Relaxed structures: amorphous SiO2/HfO2 with an oxide layer of 75% Zr and 25% Li

Each slab has the added oxide between SiO2 below and HfO2 above. Learned potentials melted, quenched and relaxed it. DFT then relaxed only its middle, for up to 12 steps.

A slab (Hf24Li2O109Si24Zr6), relaxed in r2SCAN:
165
Lattice="10.5 0 0 0 10.5 0 0 0 29" pbc="T T F"
O 1.223 1.496 5.522
O 0.797 4.043 5.515
O 8.543 4.627 5.491
O 10.306 6.548 5.513
O 3.434 2.932 5.806
O 5.775 4.204 5.752
O 0.224 9.252 5.851
Si 10.056 5 5.995
Si 1.808 2.898 6.131
Si 1.114 0.074 6.303
Si 7.151 4.893 6.315
O 6.842 6.506 6.347
O 2.092 7.518 6.343
Si 0.482 7.724 6.395
O 2.669 10.062 6.357
Si 4.738 3.371 6.709
O 4.549 8.046 6.653
Si 3.081 8.616 6.991
Si 5.918 7.465 7.284
O 5.706 2.26 7.479
O 10.038 4.964 7.627
O 0.391 0.531 7.672
O 1.788 3.089 7.769
O 7.397 4.171 7.762
O 6.677 8.809 7.766
O 8.363 1.619 7.857
O 4.088 4.281 7.905
O 0.072 7.45 7.971
Si 7.131 2.637 8.246
Si 9.507 0.617 8.479
Si 2.647 4.184 8.641
O 1.87 5.605 8.631
O 5.611 6.534 8.576
O 2.691 8.867 8.556
O 8.942 9.605 8.584
Si 0.286 5.98 8.651
Si 7.537 9.067 9.112
O 6.834 2.558 9.797
O 7.766 7.625 9.755
O 9.811 1.083 9.95
Si 6.629 6.488 9.942
O 10.147 5.904 10.104
Si 2.724 9.283 10.1
O 7.553 5.189 10.189
O 6.801 10.039 10.154
O 2.762 3.842 10.25
O 1.725 0.037 10.408
O 4.224 9.774 10.377
O 9.507 3.473 10.707
Si 9.024 5.01 10.858
Si 9.45 1.953 11.227
O 2.292 8.123 11.179
Si 5.548 10.178 11.175
Si 6.684 2.352 11.383
O 5.946 6.867 11.389
O 5.489 1.228 11.616
Si 1.495 0.75 11.842
Si 2.568 3.588 11.835
O 8.044 1.607 11.891
O 2.567 1.94 12.037
O 0.112 1.469 12.228
O 6.331 3.59 12.25
O 9.089 5.384 12.408
O 5.674 9.236 12.475
O 1.278 4.106 12.709
Si 6.457 7.825 12.664
O 8.03 8.186 12.793
Si 1.888 8.329 12.755
O 3.725 3.91 12.942
O 1.706 10.039 12.926
Li 5.013 2.353 13.134
Li 5.602 4.98 13.131
O 0.513 7.621 13.213
O 3.048 8.228 13.85
Zr 10.194 4.979 13.966
O 6.031 7.004 14.001
Zr 9.38 8.58 14.204
O 9.337 0.033 14.417
O 3.764 1.269 14.415
O 9.106 3.215 14.356
O 6.408 1.992 14.5
Hf 2.577 3.069 14.546
Si 7.497 3.159 14.849
O 6.887 4.637 14.816
Zr 2.828 9.959 14.934
O 9.096 6.33 14.952
O 1.297 1.615 15.137
O 1.253 4.404 15.427
Hf 7.116 6.552 15.597
O 4.739 9.698 15.645
Zr 9.907 1.403 15.724
O 8.005 8.451 15.69
O 1.113 9.352 15.718
O 4.099 3.341 15.828
Zr 5.169 1.258 15.949
O 7.842 2.623 16.387
O 3.246 0.375 17.15
O 9.673 0.08 17.225
O 6.202 7.67 17.217
O 6.442 0.025 17.316
O 10.274 2.865 17.419
O 6.521 5.081 17.402
O 2.98 5.513 17.432
Hf 1.161 4.312 17.529
O 9.877 5.38 17.536
O 9.923 8.086 17.57
O 2.909 8.285 17.555
Hf 8.189 9.206 17.639
Hf 4.476 4.129 17.67
Hf 4.73 9.107 17.69
Zr 1.015 9.284 17.737
Hf 8.479 3.835 17.919
O 5.156 2.231 17.987
O 2.661 3.071 18.304
Hf 3.029 1.218 18.961
Hf 6.416 6.476 19.018
Hf 6.621 1.149 19.098
Hf 9.886 6.689 19.079
Hf 2.878 6.766 19.054
O 8.039 7.689 19.064
O 7.876 2.595 19.22
O 1.442 0.099 19.271
O 4.729 7.699 19.256
O 1.154 7.804 19.301
O 1.178 5.256 19.408
O 7.967 10.245 19.434
O 4.689 10.478 19.411
O 4.72 5.103 19.457
O 8.194 5.23 19.498
O 2.929 1.11 21.133
O 6.434 1.111 21.133
O 9.922 1.114 21.138
O 2.938 6.365 21.139
O 6.433 6.363 21.142
O 9.932 6.366 21.147
O 2.933 3.837 21.324
O 6.432 3.836 21.333
O 9.93 3.84 21.336
O 2.929 9.085 21.332
O 6.432 9.083 21.334
O 9.928 9.085 21.339
Hf 1.183 4.956 21.623
Hf 4.683 4.954 21.621
Hf 8.18 4.955 21.628
Hf 1.179 10.202 21.622
Hf 4.681 10.199 21.616
Hf 8.178 10.203 21.622
Hf 2.931 2.367 22.715
Hf 6.429 2.363 22.719
Hf 9.928 2.367 22.723
Hf 2.931 7.616 22.725
Hf 6.43 7.615 22.729
Hf 9.93 7.619 22.732
O 1.178 1.075 23.089
O 4.681 1.071 23.085
O 8.176 1.072 23.096
O 1.184 3.516 23.145
O 4.678 3.513 23.145
O 1.189 6.324 23.097
O 4.681 6.321 23.098
O 8.179 6.323 23.104
O 4.68 8.765 23.149
O 8.178 3.514 23.153
O 1.18 8.767 23.153
O 8.178 8.766 23.157

A slab (Hf24Li2O109Si24Zr6), relaxed in r2SCAN:
165
Lattice="10.5 0 0 0 10.5 0 0 0 29" pbc="T T F"
O 4.267 8.167 5.345
O 5.078 5.465 5.398
O 4.216 2.88 5.473
O 3.462 0.288 5.588
O 9.48 2.924 5.785
O 6.843 3.628 5.837
O 1.594 2.156 5.867
Si 5.203 6.975 6.024
O 1.657 8.867 5.984
Si 3.172 1.799 6.144
Si 5.261 3.991 6.098
O 6.788 7.422 6.126
Si 3.259 9.254 6.095
O 10.28 0.239 6.22
O 8.656 5.58 6.308
Si 0.085 1.847 6.416
Si 8.335 3.964 6.412
O 9.494 8.159 6.356
Si 0.212 9.227 6.707
Si 8.275 7.118 6.788
O 4.516 6.729 7.464
O 4.916 3.97 7.71
O 3.715 9.208 7.665
O 3.427 1.845 7.755
O 0.013 2.103 8.018
O 8.313 3.641 7.992
O 0.502 9.185 8.326
O 8.092 7.309 8.408
Si 3.869 7.798 8.463
Si 4.4 2.756 8.684
Si 9.313 2.744 8.886
O 2.362 7.375 8.891
O 5.733 1.923 9.079
O 8.285 1.597 9.484
Si 1.242 8.387 9.51
Si 8.933 6.991 9.846
O 3.536 3.405 9.87
O 4.522 8.179 9.916
O 10.372 7.736 10.132
Si 6.824 1.727 10.24
O 10.094 3.144 10.206
O 9.313 5.474 10.286
O 2.155 9.359 10.449
Li 8.61 10.385 10.51
O 1.387 4.895 10.847
O 7.768 7.433 10.838
O 6.724 0.313 10.949
Si 10.339 4.468 11.067
Si 3.633 8.9 11.113
Si 2.781 4.067 11.154
O 6.748 2.982 11.289
O 3.807 5.061 11.872
O 4.392 10.023 11.977
O 2.301 2.824 12.053
O 6.534 5.43 12.329
Si 7.287 6.907 12.31
O 3.055 7.917 12.277
O 8.857 10.321 12.28
Si 6.468 3.838 12.639
O 9.947 4.05 12.591
O 6.112 7.978 12.587
Zr 6.478 9.925 12.776
O 1.073 0.75 13.001
O 8.581 7 13.249
Li 2.819 10.12 13.204
Si 10.014 0.209 13.334
Zr 3.613 6.405 13.345
Si 1.945 2.092 13.438
O 5.174 3.3 13.49
O 7.642 3.596 13.743
O 3.344 1.371 13.929
O 9.441 1.655 13.945
Si 9.269 3.265 13.872
O 1.919 5.857 14.039
O 5.885 0.822 14.24
O 10.287 9.387 14.221
Si 4.767 1.996 14.454
O 1.396 3.066 14.57
O 7.394 9.334 14.565
O 4.803 7.242 14.777
Zr 9.075 7.925 14.993
O 9.502 4.029 15.269
Zr 1.053 4.91 15.572
O 7.438 6.528 15.581
Si 5.896 6.87 15.893
O 7.732 2.195 15.99
O 4.638 2.397 15.982
Zr 7.396 0.275 16.096
Zr 7.343 4.13 16.139
O 10.149 6.404 16.059
O 5.452 5.342 16.355
O 8.937 9.44 16.464
O 2.478 5.638 16.717
O 5.653 7.796 17.245
O 5.902 0.307 17.573
O 6.243 3.457 17.741
O 0.538 4.034 17.733
O 8.499 4.345 17.841
Hf 4.074 5.869 17.872
O 3.328 0.526 17.969
O 0.415 0.695 17.956
O 0.439 7.805 18.045
O 3.228 7.761 18.042
O 8.4 0.746 18.062
Hf 4.577 2.245 18.057
O 8.436 7.553 18.125
O 3.521 3.931 18.186
Hf 9.831 6.046 18.153
Hf 9.824 2.396 18.301
Hf 4.452 9.341 18.263
Hf 9.749 9.44 18.353
O 5.915 5.81 19.214
Hf 7.039 0.532 19.52
Hf 1.879 0.651 19.483
Hf 1.911 4.104 19.459
Hf 7.095 4.078 19.464
Hf 7.068 7.446 19.504
Hf 1.818 7.669 19.518
O 0.704 5.84 19.622
O 5.935 9.215 19.611
O 5.87 2.154 19.711
O 0.675 2.432 19.753
O 0.747 9.458 19.832
O 3.188 2.275 19.934
O 8.492 2.481 19.888
O 3.191 5.872 19.86
O 8.426 5.787 19.958
O 3.265 9.396 19.959
O 8.463 9.404 19.957
O 2.063 0.601 21.6
O 7.313 0.598 21.601
O 2.063 4.099 21.602
O 7.31 4.101 21.602
O 2.063 7.601 21.599
O 7.313 7.596 21.6
O 4.591 0.601 21.801
O 9.843 0.597 21.8
O 4.591 4.103 21.8
O 9.841 4.095 21.801
O 4.592 7.601 21.799
O 9.841 7.598 21.798
Hf 8.73 2.346 22.086
Hf 3.48 2.351 22.085
Hf 8.73 5.847 22.085
Hf 3.479 5.852 22.085
Hf 3.48 9.35 22.085
Hf 8.731 9.349 22.085
Hf 0.819 0.596 23.188
Hf 6.066 0.599 23.188
Hf 0.817 4.095 23.188
Hf 6.065 4.1 23.189
Hf 0.816 7.596 23.186
Hf 6.068 7.599 23.187
O 2.114 2.348 23.558
O 7.361 2.348 23.557
O 10.173 2.346 23.613
O 4.92 2.353 23.613
O 10.174 5.847 23.61
O 2.114 5.85 23.559
O 4.923 5.853 23.612
O 7.365 5.851 23.559
O 2.114 9.348 23.558
O 4.922 9.349 23.612
O 10.173 9.347 23.612
O 7.363 9.351 23.557

A slab (Hf24Li2O109Si24Zr6), relaxed in r2SCAN:
165
Lattice="10.5 0 0 0 10.5 0 0 0 29" pbc="T T F"
O 6.141 0.869 5.361
O 5.346 5.989 5.539
O 4.824 8.987 5.482
O 8.602 1.873 5.648
O 6.362 3.542 5.587
O 3.577 0.885 5.981
Si 7.016 2.098 5.988
Si 4.957 0.007 6.089
O 0.947 1.643 6.122
O 10.083 3.88 6.111
Si 5.143 7.518 6.149
O 1.465 5.712 6.215
O 9.335 6.486 6.172
Si 9.977 2.309 6.457
Si 5.979 4.816 6.517
O 6.708 7.78 6.629
Si 10.425 5.354 6.667
Si 2.174 0.802 6.802
O 1.809 9.721 6.773
Si 7.979 6.825 7.047
O 3.753 7.246 7.012
O 7.331 5.355 7.236
Si 2.366 6.455 7.366
O 6.782 2.084 7.6
O 5.356 10.391 7.686
O 5.014 4.557 7.798
O 1.222 7.476 7.911
O 9.706 1.882 8.003
Si 1.21 9.049 8.121
O 10.347 5.186 8.282
O 2.41 1.189 8.398
O 8.545 7.534 8.367
O 10.334 9.829 8.396
Si 6.513 0.741 8.457
O 2.702 5.34 8.493
O 7.905 10.429 8.476
Si 9.359 0.531 8.837
Si 4.13 4.897 9.114
O 6.386 7.12 9.53
O 2.081 9.451 9.483
O 4.097 3.389 9.79
Si 9.916 4.91 9.826
Si 7.983 7.019 9.798
Si 2.302 0.529 9.873
O 6.043 1.361 9.864
O 8.372 5.436 9.964
O 10.079 3.372 10.292
O 4.319 6.019 10.301
O 9.341 0.875 10.395
O 3.795 0.748 10.641
Si 4.854 2.182 10.604
Li 2.063 6.4 10.557
O 1.297 1.377 10.791
O 0.312 5.799 10.791
Si 5.431 7.133 10.834
O 4.989 8.68 11.017
Si 10.294 1.984 11.096
O 8.328 7.868 11.14
Si 4.298 9.926 11.831
O 5.276 2.716 12.011
O 6.324 6.552 12.07
O 2.855 9.434 12.204
O 2.065 6.653 12.31
Li 6.46 4.184 12.468
O 9.88 2.112 12.623
Si 7.79 7.22 12.602
O 5.139 0.227 12.875
Hf 0.291 5.919 12.908
O 8.773 5.993 12.911
Zr 2.582 8.025 13.646
O 0.462 4.191 13.711
O 4.215 6.886 13.817
O 7.677 8.204 13.84
Zr 4.752 1.972 14.1
Si 10.199 2.823 14.084
O 3.523 3.501 14.082
O 6.099 3.897 14.216
O 0.711 7.286 14.328
O 1.223 9.805 14.278
Zr 4.28 5.168 14.797
O 0.692 1.85 14.859
O 8.836 3.069 14.93
O 3.211 0.923 14.994
Si 1.652 0.598 15.208
O 6.059 1.758 15.693
O 2.869 8.494 15.743
O 5.656 8.57 15.697
O 9.199 9.917 15.738
Zr 0.357 8.647 15.808
Hf 7.126 3.513 15.878
Hf 7.676 8.561 15.875
O 2.781 5.691 16
O 9.256 7.286 16.208
O 5.634 5.102 16.377
Si 4.279 8.758 16.465
O 0.997 0.039 16.661
Hf 9.432 0.788 17.367
O 4.339 10.057 17.442
O 7.891 4.827 17.519
O 7.439 10.032 17.488
O 7.696 2.169 17.611
O 0.04 2.394 17.604
O 4.472 2.436 17.661
O 4.231 7.609 17.712
O 0.839 7.808 17.682
Hf 2.385 6.318 17.77
O 7.381 7.454 17.783
Zr 5.832 1.019 17.866
O 0.765 5.175 18.122
Hf 9.412 6.19 18.085
Zr 5.836 6.046 18.156
O 3.804 5.219 18.624
O 9.635 10.004 18.885
Hf 0.472 3.382 19.218
Hf 4.227 3.405 19.318
Hf 7.776 3.464 19.292
Hf 7.535 8.869 19.259
Hf 0.845 8.964 19.395
Hf 4.114 8.982 19.384
O 6.082 4.642 19.489
O 2.432 10.054 19.47
O 5.864 10.053 19.505
O 9.328 4.74 19.572
O 5.971 2.147 19.736
O 2.352 2.697 19.718
O 2.417 7.474 19.74
O 9.335 7.507 19.656
O 9.343 2.177 19.839
O 5.87 7.513 19.793
O 0.644 3.396 21.434
O 4.138 3.398 21.432
O 7.646 3.395 21.43
O 0.643 8.645 21.429
O 4.138 8.648 21.428
O 7.645 8.646 21.426
O 0.647 0.869 21.623
O 4.146 0.873 21.622
O 7.647 0.871 21.624
O 0.648 6.118 21.624
O 4.145 6.122 21.623
O 7.648 6.12 21.618
Hf 2.396 1.99 21.916
Hf 5.897 1.988 21.915
Hf 9.398 1.987 21.916
Hf 2.396 7.239 21.915
Hf 5.898 7.237 21.91
Hf 9.398 7.237 21.911
Hf 0.647 4.652 23.017
Hf 4.146 4.655 23.015
Hf 7.648 4.654 23.011
Hf 0.646 9.901 23.013
Hf 4.145 9.904 23.013
Hf 7.647 9.9 23.011
O 2.397 0.554 23.442
O 5.896 0.552 23.441
O 9.397 0.55 23.443
O 2.395 3.362 23.388
O 5.895 3.363 23.383
O 9.397 3.36 23.386
O 2.399 5.805 23.445
O 5.899 5.803 23.438
O 9.395 5.803 23.44
O 2.394 8.612 23.384
O 5.896 8.611 23.378
O 9.396 8.609 23.381

A slab (Hf24Li2O109Si24Zr6), relaxed in r2SCAN:
165
Lattice="10.5 0 0 0 10.5 0 0 0 29" pbc="T T F"
O 1.266 4.502 5.355
O 9.204 5.132 5.532
O 0.423 7.21 5.464
O 2.024 1.841 5.681
O 6.231 4.824 5.72
O 1.295 9.807 5.749
O 7.524 7.031 5.789
Si 0.225 5.643 5.92
O 9.134 9.117 5.903
O 6.347 9.361 5.87
O 3.734 3.728 6.064
Si 7.704 5.474 6.127
Si 2.143 3.384 6.184
Si 0.193 8.676 6.189
O 3.873 10.435 6.272
Si 2.305 0.413 6.414
Si 7.675 8.526 6.351
Si 4.957 4.532 6.749
Si 5.14 9.681 6.945
O 4.251 5.845 7.387
O 0.579 5.734 7.514
O 1.551 3.405 7.726
O 7.866 5.01 7.675
O 4.654 8.32 7.685
O 0.396 8.59 7.78
O 2.048 0.667 7.998
O 5.615 3.677 7.966
O 7.579 8.41 7.976
O 5.914 10.472 8.147
O 7.849 2.363 8.415
Si 7.139 3.821 8.495
Si 4.088 7.032 8.475
Si 1.022 4.642 8.638
O 10.147 1.06 8.668
O 2.556 7.418 8.825
Si 7.001 9.549 8.97
Si 1.189 8.236 9.128
Si 1.091 0.65 9.244
Si 8.76 1.437 9.397
O 8.069 0.017 9.618
O 2.293 4.482 9.764
O 10.354 4.706 9.755
O 4.873 6.683 9.809
O 1.305 9.681 9.914
O 7.015 4.343 10.055
O 0.333 7.283 10.059
O 1.568 1.858 10.194
O 6.347 8.791 10.243
O 4.173 2.718 10.462
Si 2.585 3.062 10.481
O 9.065 2.079 10.832
Si 10.248 5.994 10.828
O 8.656 6.238 10.858
Si 5.458 7.665 10.97
Si 7.39 5.343 11.265
O 6.361 6.569 11.801
O 4.329 8.277 11.894
Si 4.332 2.353 12.067
O 2.591 2.854 12.198
O 0.444 5.866 12.252
O 4.426 0.808 12.352
Si 9.186 1.52 12.365
O 9.272 10.397 12.45
O 7.595 4.72 12.725
O 5.146 3.398 12.92
O 0.039 2.256 12.958
O 7.808 1.868 13.114
Zr 3.561 9.63 13.168
Si 1.579 2.123 13.443
O 1.955 0.558 13.631
O 9.128 7.525 13.741
O 1.905 8.548 13.687
Li 4.019 4.864 13.783
O 6.627 8.636 13.946
Zr 8.523 9.38 13.996
Zr 7.29 6.523 14.057
Hf 0.847 6.724 14.099
Zr 6.846 3.21 14.228
O 2.49 5.72 14.486
O 2.156 2.936 14.654
O 5.52 5.66 14.678
O 4.075 9.731 15.034
O 7.805 4.8 15.141
O 10.025 0.12 15.176
O 0.131 5.289 15.339
Hf 1.418 9.756 15.418
O 5.579 2.449 15.517
O 8.411 2.304 15.65
O 0.587 8.079 15.771
O 7.647 10.261 15.799
Hf 1.982 4.446 16.036
O 7.419 7.432 15.958
Si 8.844 0.833 16.13
Hf 5.764 9.04 16.071
Si 4.999 5.859 16.235
O 4.582 7.416 16.315
Zr 9.179 4.172 16.418
O 4.029 4.593 16.478
O 0.36 3.067 16.588
Hf 4.603 2.144 17.173
O 1.835 0.029 17.28
O 5.154 0.172 17.402
Li 0.259 7.255 17.446
O 2.701 2.642 17.518
O 6.099 5.664 17.495
O 1.868 5.819 17.54
O 9.472 0.814 17.637
O 9.392 5.861 17.691
Hf 7.739 7.047 17.895
Hf 0.929 1.943 18.083
O 6.37 8.551 18.064
O 8.369 3.602 18.192
O 9.043 8.427 18.521
O 5.492 2.961 18.672
O 1.285 8.245 18.866
Hf 2.32 6.591 19.21
Zr 2.37 9.811 19.243
Hf 5.777 4.74 19.317
O 3.895 8.498 19.346
Hf 5.509 9.851 19.32
Hf 9.21 10.126 19.326
O 0.364 3.193 19.434
Hf 9.527 4.622 19.422
O 7.406 0.271 19.79
O 0.577 0.47 19.753
O 3.976 0.605 19.805
O 4.125 5.718 19.782
O 7.53 5.819 19.758
O 0.552 5.929 19.913
O 2.279 4.575 21.476
O 5.783 4.567 21.479
O 9.279 4.57 21.476
O 2.274 9.821 21.475
O 5.781 9.818 21.481
O 9.271 9.821 21.479
O 2.28 1.845 21.677
O 5.78 1.842 21.684
O 9.277 1.846 21.679
O 2.277 7.098 21.661
O 5.777 7.092 21.669
O 9.275 7.095 21.665
Hf 0.526 0.731 21.965
Hf 4.027 0.731 21.971
Hf 7.528 0.728 21.972
Hf 0.526 5.98 21.953
Hf 4.025 5.978 21.959
Hf 7.527 5.976 21.959
Hf 2.28 3.317 23.061
Hf 5.781 3.313 23.066
Hf 9.281 3.316 23.063
Hf 2.276 8.562 23.055
Hf 5.778 8.559 23.059
Hf 9.276 8.56 23.058
O 0.528 4.606 23.427
O 4.027 4.605 23.431
O 7.531 4.604 23.434
O 4.022 9.849 23.433
O 7.525 9.848 23.439
O 0.522 9.851 23.43
O 0.531 2.165 23.492
O 4.029 2.165 23.498
O 7.531 2.163 23.5
O 0.527 7.41 23.481
O 4.024 7.41 23.485
O 7.526 7.408 23.486

A slab (Hf24Li2O109Si24Zr6), relaxed in r2SCAN:
165
Lattice="10.5 0 0 0 10.5 0 0 0 29" pbc="T T F"
O 4.432 2.27 5.325
O 1.666 3.479 5.442
O 6.175 0.134 5.61
O 7.003 2.709 5.742
O 9.395 3.806 5.669
O 8.606 9.774 5.994
Si 5.783 1.675 6.052
Si 3.135 2.977 6.058
O 7.207 5.324 6.285
O 6.801 7.912 6.267
O 0.163 8.031 6.316
Si 0.353 3.848 6.393
Si 7.929 3.869 6.395
Si 7.053 9.508 6.436
O 0.58 0.2 6.55
O 3.737 4.37 6.623
Si 10.016 9.482 6.733
O 2.503 6.864 6.769
O 0.433 5.36 7.01
O 2.725 1.775 7.063
Si 6.63 6.561 7.172
Si 0.928 6.899 7.223
Si 3.577 5.791 7.369
O 0.365 2.667 7.54
O 5.041 6.431 7.46
Si 1.262 1.297 7.553
O 5.627 1.62 7.686
O 8.175 3.65 7.982
O 6.676 9.743 8.009
O 9.646 9.429 8.301
O 7.392 6.573 8.616
Si 6.426 0.661 8.744
O 2.892 5.455 8.8
O 0.65 7.372 8.778
O 1.536 0.612 8.982
O 7.923 1.244 9.007
Si 8.149 2.819 9.431
Si 10.254 8.513 9.457
O 0.877 4.641 9.885
O 5.472 0.36 9.979
Si 2.454 4.698 10.133
Si 7.955 6.622 10.144
O 9.55 2.887 10.246
O 8.915 5.345 10.275
O 8.964 7.967 10.254
O 2.948 3.135 10.37
Si 1.604 10.496 10.44
O 3.041 9.744 10.493
O 7.047 3.222 10.597
O 0.409 9.427 10.629
Si 10.079 4.336 10.748
Si 4.426 10.343 11.06
O 2.935 5.48 11.43
O 1.464 1.211 11.492
O 7.248 6.936 11.527
Si 2.716 2.231 11.692
O 3.96 1.192 11.913
O 0.399 7.05 11.925
Si 6.709 3.1 12.235
O 5.078 9.466 12.215
O 0.003 4.453 12.31
O 5.412 4.053 12.513
Zr 9.215 8.107 12.497
O 6.443 1.559 12.632
Li 6.084 7.848 12.636
O 2.64 3.104 13.044
Si 0.432 5.872 13.023
Zr 3.828 5.061 13.146
O 7.897 3.55 13.293
O 4.41 7.014 13.341
O 2.186 8.7 13.553
O 7.722 8.843 13.57
O 10.239 9.532 13.735
Zr 5.223 0.418 13.753
O 9.531 6.448 13.785
O 1.735 5.725 13.967
Si 3.53 8.045 14.201
O 1.692 0.71 14.402
Si 1.208 9.671 14.448
O 8.961 1.549 14.818
Si 8.203 2.98 14.813
Zr 2.506 2.381 15.003
O 4.237 9.297 14.957
O 6.538 0.179 15.132
O 4.36 1.631 15.064
Zr 8.462 10.071 15.098
O 3.78 4.402 15.176
O 6.768 5.745 15.521
O 3.134 7.269 15.588
O 6.78 2.899 15.655
O 1.226 3.715 15.675
O 9.085 4.09 15.674
Zr 8.66 6.21 15.657
O 9.235 8.341 15.852
O 1.294 9.245 16.053
Hf 2.153 5.552 16.192
Hf 5.53 4.488 16.521
O 0.164 6.066 16.462
Hf 6.052 1.28 16.839
Hf 3.3 8.811 16.994
O 7.86 10.468 17.1
O 4.459 0.106 17.3
Hf 10.434 3.393 17.314
O 4.157 5.715 17.401
O 1.338 1.838 17.504
O 4.913 2.823 17.473
Hf 10.355 8.055 17.499
O 8.546 6.894 17.629
O 8.785 2.305 17.75
O 1.81 7.288 17.776
O 1.877 4.433 18.012
Li 3.184 2.872 18.285
O 6.531 4.997 18.346
O 4.756 8.341 18.42
O 10.177 9.864 18.497
Hf 8.552 0.708 18.834
O 2.596 9.633 18.758
O 9.94 4.608 18.883
Hf 1.295 0.644 19.101
O 6.404 0.863 19.09
Hf 4.977 6.438 19.067
Hf 8.236 5.746 19.167
Hf 1.301 5.881 19.245
Hf 4.533 10.376 19.299
O 10.173 7.091 19.597
O 3.194 1.472 19.678
O 10.178 1.661 19.781
O 3.123 6.603 19.827
O 6.763 7.077 19.806
O 1.385 0.441 21.336
O 4.886 0.445 21.336
O 8.392 0.441 21.337
O 1.383 5.691 21.337
O 4.883 5.694 21.335
O 8.392 5.692 21.337
O 1.384 2.969 21.533
O 4.881 2.972 21.529
O 8.382 2.97 21.534
O 1.381 8.219 21.536
O 4.88 8.221 21.533
O 8.378 8.219 21.535
Hf 3.132 1.858 21.82
Hf 6.63 1.86 21.821
Hf 10.133 1.856 21.82
Hf 3.13 7.109 21.822
Hf 6.629 7.108 21.823
Hf 10.13 7.106 21.823
Hf 1.384 4.443 22.922
Hf 4.881 4.444 22.92
Hf 8.385 4.443 22.921
Hf 1.382 9.694 22.922
Hf 4.881 9.694 22.921
Hf 8.382 9.693 22.922
O 3.131 0.489 23.293
O 6.633 0.488 23.291
O 10.133 0.486 23.294
O 3.134 3.297 23.346
O 6.63 3.298 23.346
O 10.133 3.297 23.344
O 3.131 5.739 23.294
O 6.633 5.737 23.292
O 10.134 5.737 23.297
O 3.132 8.549 23.347
O 6.627 8.547 23.349
O 10.129 8.546 23.346
